Relaxed surfaces of NbPdB (Cmcm)

Miller indices refer to the conventional cell with roughly a = 3.4 Å, b = 14.3 Å, c = 3.2 Å. A slab's termination, or an adsorbate's site, needn't be the most stable one. Unless it was free, the lattice is the bulk crystal's, which may come from another functional.

A (010) slab with Pd2 beyond the crystal's formula (B8Nb8Pd10), relaxed in r2SCAN:
26
Lattice="3.1057 0 0 0 6.7733 0 0 0 30.5339" pbc="T T F"
Pd 0.776 0 7.618
Pd 2.329 1.845 8.873
Pd 2.329 4.93 8.877
Nb 0.776 0.002 10.311
Nb 0.776 3.386 10.479
B 2.329 1.681 11.274
B 2.329 5.093 11.272
B 0.776 1.661 12.127
B 0.776 5.112 12.125
Nb 2.329 -0.001 12.976
Nb 2.329 3.387 12.986
Pd 0.776 1.693 14.516
Pd 0.776 5.081 14.514
Pd 2.329 0 16.017
Pd 2.329 3.386 16.02
Nb 0.776 5.08 17.548
Nb 0.776 1.694 17.558
B 2.329 0.032 18.407
B 2.329 3.355 18.409
B 0.776 0.013 19.26
B 0.776 3.374 19.262
Nb 2.329 5.081 20.055
Nb 2.329 1.691 20.223
Pd 0.776 3.536 21.657
Pd 0.776 6.622 21.661
Pd 2.329 1.693 22.916

A (010) slab with Pd2 beyond the crystal's formula (B4Nb4Pd6), relaxed in r2SCAN:
14
Lattice="3.1057 0 0 0 3.3867 0 0 0 30.5339" pbc="T T F"
Pd 0.776 0 7.52
Pd 2.329 1.693 8.947
Nb 0.776 0 10.391
B 2.329 1.693 11.27
B 0.776 1.693 12.134
Nb 2.329 0 12.982
Pd 0.776 1.693 14.513
Pd 2.329 0 16.021
Nb 0.776 1.693 17.552
B 2.329 0 18.4
B 0.776 0 19.264
Nb 2.329 1.693 20.143
Pd 0.776 0 21.587
Pd 2.329 1.693 23.014
